Relaxed structures: ZnTl2CdF6

In ZnTl2CdF6 at 3 GPa, every Tl atom was replaced by K, In or Cs. Each began in the structure of ZnTl2CdF6, and the atoms and the lattice relaxed at 3 GPa within its symmetry.

ZnTl2CdF6 (P4/mmm), at 3 GPa, relaxed in LDA (GPAW):
{"group": "P4/mmm", "cell": {"a": 4.164, "c": 8.182}, "sites": [["Cd", "1d", 0.5, 0.5, 0.5], ["F", "2e", 0, 0.5, 0.5], ["F", "2f", 0, 0.5, 0], ["F", "2h", 0.5, 0.5, 0.231], ["Tl", "2g", 0, 0, 0.2378], ["Zn", "1c", 0.5, 0.5, 0]]}

ZnTl2CdF6 (P4/mmm), at 3 GPa, relaxed in mBEEF (VASP):
{"group": "P4/mmm", "cell": {"a": 4.305, "c": 8.478}, "sites": [["Cd", "1d", 0.5, 0.5, 0.5], ["F", "2e", 0, 0.5, 0.5], ["F", "2f", 0, 0.5, 0], ["F", "2h", 0.5, 0.5, 0.23], ["Tl", "2g", 0, 0, 0.2368], ["Zn", "1c", 0.5, 0.5, 0]]}

ZnTl2CdF6 (P4/mmm), at 3 GPa, relaxed in vdW-DF-cx (SIESTA):
{"group": "P4/mmm", "cell": {"a": 4.241, "c": 8.374}, "sites": [["Cd", "1d", 0.5, 0.5, 0.5], ["F", "2e", 0, 0.5, 0.5], ["F", "2f", 0, 0.5, 0], ["F", "2h", 0.5, 0.5, 0.2324], ["Tl", "2g", 0, 0, 0.2378], ["Zn", "1c", 0.5, 0.5, 0]]}

ZnK2CdF6 (P4/mmm), at 3 GPa, relaxed in HSE06 (VASP):
{"group": "P4/mmm", "cell": {"a": 4.238, "c": 8.349}, "sites": [["Cd", "1d", 0.5, 0.5, 0.5], ["F", "2e", 0, 0.5, 0.5], ["F", "2f", 0, 0.5, 0], ["F", "2h", 0.5, 0.5, 0.2325], ["K", "2g", 0, 0, 0.2336], ["Zn", "1c", 0.5, 0.5, 0]]}

ZnK2CdF6 (P4/mmm), at 3 GPa, relaxed in PBEsol (ABINIT):
{"group": "P4/mmm", "cell": {"a": 4.197, "c": 8.267}, "sites": [["Cd", "1d", 0.5, 0.5, 0.5], ["F", "2e", 0, 0.5, 0.5], ["F", "2f", 0, 0.5, 0], ["F", "2h", 0.5, 0.5, 0.2324], ["K", "2g", 0, 0, 0.2326], ["Zn", "1c", 0.5, 0.5, 0]]}

ZnK2CdF6 (P4/mmm), at 3 GPa, relaxed in r2SCAN (VASP):
{"group": "P4/mmm", "cell": {"a": 4.211, "c": 8.289}, "sites": [["Cd", "1d", 0.5, 0.5, 0.5], ["F", "2e", 0, 0.5, 0.5], ["F", "2f", 0, 0.5, 0], ["F", "2h", 0.5, 0.5, 0.2324], ["K", "2g", 0, 0, 0.234], ["Zn", "1c", 0.5, 0.5, 0]]}

ZnK2CdF6 (P4/mmm), at 3 GPa, relaxed in LDA (GPAW):
{"group": "P4/mmm", "cell": {"a": 4.123, "c": 8.114}, "sites": [["Cd", "1d", 0.5, 0.5, 0.5], ["F", "2e", 0, 0.5, 0.5], ["F", "2f", 0, 0.5, 0], ["F", "2h", 0.5, 0.5, 0.2323], ["K", "2g", 0, 0, 0.2329], ["Zn", "1c", 0.5, 0.5, 0]]}

ZnK2CdF6 (P4/mmm), at 3 GPa, relaxed in mBEEF (VASP):
{"group": "P4/mmm", "cell": {"a": 4.246, "c": 8.38}, "sites": [["Cd", "1d", 0.5, 0.5, 0.5], ["F", "2e", 0, 0.5, 0.5], ["F", "2f", 0, 0.5, 0], ["F", "2h", 0.5, 0.5, 0.2318], ["K", "2g", 0, 0, 0.2339], ["Zn", "1c", 0.5, 0.5, 0]]}

ZnK2CdF6 (P4/mmm), at 3 GPa, relaxed in vdW-DF-cx (SIESTA):
{"group": "P4/mmm", "cell": {"a": 4.212, "c": 8.311}, "sites": [["Cd", "1d", 0.5, 0.5, 0.5], ["F", "2e", 0, 0.5, 0.5], ["F", "2f", 0, 0.5, 0], ["F", "2h", 0.5, 0.5, 0.2337], ["K", "2g", 0, 0, 0.235], ["Zn", "1c", 0.5, 0.5, 0]]}

ZnIn2CdF6 (P4/mmm), at 3 GPa, relaxed in HSE06 (VASP):
{"group": "P4/mmm", "cell": {"a": 4.286, "c": 8.44}, "sites": [["Cd", "1d", 0.5, 0.5, 0.5], ["F", "2e", 0, 0.5, 0.5], ["F", "2f", 0, 0.5, 0], ["F", "2h", 0.5, 0.5, 0.2304], ["In", "2g", 0, 0, 0.2361], ["Zn", "1c", 0.5, 0.5, 0]]}

ZnIn2CdF6 (P4/mmm), at 3 GPa, relaxed in PBEsol (ABINIT):
{"group": "P4/mmm", "cell": {"a": 4.23, "c": 8.322}, "sites": [["Cd", "1d", 0.5, 0.5, 0.5], ["F", "2e", 0, 0.5, 0.5], ["F", "2f", 0, 0.5, 0], ["F", "2h", 0.5, 0.5, 0.2306], ["In", "2g", 0, 0, 0.2359], ["Zn", "1c", 0.5, 0.5, 0]]}

ZnIn2CdF6 (P4/mmm), at 3 GPa, relaxed in r2SCAN (VASP):
{"group": "P4/mmm", "cell": {"a": 4.255, "c": 8.365}, "sites": [["Cd", "1d", 0.5, 0.5, 0.5], ["F", "2e", 0, 0.5, 0.5], ["F", "2f", 0, 0.5, 0], ["F", "2h", 0.5, 0.5, 0.2303], ["In", "2g", 0, 0, 0.2363], ["Zn", "1c", 0.5, 0.5, 0]]}

ZnIn2CdF6 (P4/mmm), at 3 GPa, relaxed in LDA (GPAW):
{"group": "P4/mmm", "cell": {"a": 4.163, "c": 8.179}, "sites": [["Cd", "1d", 0.5, 0.5, 0.5], ["F", "2e", 0, 0.5, 0.5], ["F", "2f", 0, 0.5, 0], ["F", "2h", 0.5, 0.5, 0.2306], ["In", "2g", 0, 0, 0.2364], ["Zn", "1c", 0.5, 0.5, 0]]}

ZnIn2CdF6 (P4/mmm), at 3 GPa, relaxed in mBEEF (VASP):
{"group": "P4/mmm", "cell": {"a": 4.302, "c": 8.475}, "sites": [["Cd", "1d", 0.5, 0.5, 0.5], ["F", "2e", 0, 0.5, 0.5], ["F", "2f", 0, 0.5, 0], ["F", "2h", 0.5, 0.5, 0.2294], ["In", "2g", 0, 0, 0.2348], ["Zn", "1c", 0.5, 0.5, 0]]}

ZnIn2CdF6 (P4/mmm), at 3 GPa, relaxed in vdW-DF-cx (SIESTA):
{"group": "P4/mmm", "cell": {"a": 4.239, "c": 8.366}, "sites": [["Cd", "1d", 0.5, 0.5, 0.5], ["F", "2e", 0, 0.5, 0.5], ["F", "2f", 0, 0.5, 0], ["F", "2h", 0.5, 0.5, 0.232], ["In", "2g", 0, 0, 0.2366], ["Zn", "1c", 0.5, 0.5, 0]]}

ZnCs2CdF6 (P4/mmm), at 3 GPa, relaxed in HSE06 (VASP):
{"group": "P4/mmm", "cell": {"a": 4.352, "c": 8.575}, "sites": [["Cd", "1d", 0.5, 0.5, 0.5], ["Cs", "2g", 0, 0, 0.2412], ["F", "2e", 0, 0.5, 0.5], ["F", "2f", 0, 0.5, 0], ["F", "2h", 0.5, 0.5, 0.231], ["Zn", "1c", 0.5, 0.5, 0]]}

ZnCs2CdF6 (P4/mmm), at 3 GPa, relaxed in PBEsol (ABINIT):
{"group": "P4/mmm", "cell": {"a": 4.301, "c": 8.47}, "sites": [["Cd", "1d", 0.5, 0.5, 0.5], ["Cs", "2g", 0, 0, 0.2412], ["F", "2e", 0, 0.5, 0.5], ["F", "2f", 0, 0.5, 0], ["F", "2h", 0.5, 0.5, 0.231], ["Zn", "1c", 0.5, 0.5, 0]]}

ZnCs2CdF6 (P4/mmm), at 3 GPa, relaxed in r2SCAN (VASP):
{"group": "P4/mmm", "cell": {"a": 4.331, "c": 8.52}, "sites": [["Cd", "1d", 0.5, 0.5, 0.5], ["Cs", "2g", 0, 0, 0.2419], ["F", "2e", 0, 0.5, 0.5], ["F", "2f", 0, 0.5, 0], ["F", "2h", 0.5, 0.5, 0.2308], ["Zn", "1c", 0.5, 0.5, 0]]}

ZnCs2CdF6 (P4/mmm), at 3 GPa, relaxed in LDA (GPAW):
{"group": "P4/mmm", "cell": {"a": 4.232, "c": 8.328}, "sites": [["Cd", "1d", 0.5, 0.5, 0.5], ["Cs", "2g", 0, 0, 0.2421], ["F", "2e", 0, 0.5, 0.5], ["F", "2f", 0, 0.5, 0], ["F", "2h", 0.5, 0.5, 0.231], ["Zn", "1c", 0.5, 0.5, 0]]}

ZnCs2CdF6 (P4/mmm), at 3 GPa, relaxed in mBEEF (VASP):
{"group": "P4/mmm", "cell": {"a": 4.373, "c": 8.616}, "sites": [["Cd", "1d", 0.5, 0.5, 0.5], ["Cs", "2g", 0, 0, 0.2411], ["F", "2e", 0, 0.5, 0.5], ["F", "2f", 0, 0.5, 0], ["F", "2h", 0.5, 0.5, 0.23], ["Zn", "1c", 0.5, 0.5, 0]]}

ZnCs2CdF6 (P4/mmm), at 3 GPa, relaxed in vdW-DF-cx (SIESTA):
{"group": "P4/mmm", "cell": {"a": 4.305, "c": 8.484}, "sites": [["Cd", "1d", 0.5, 0.5, 0.5], ["Cs", "2g", 0, 0, 0.2424], ["F", "2e", 0, 0.5, 0.5], ["F", "2f", 0, 0.5, 0], ["F", "2h", 0.5, 0.5, 0.233], ["Zn", "1c", 0.5, 0.5, 0]]}
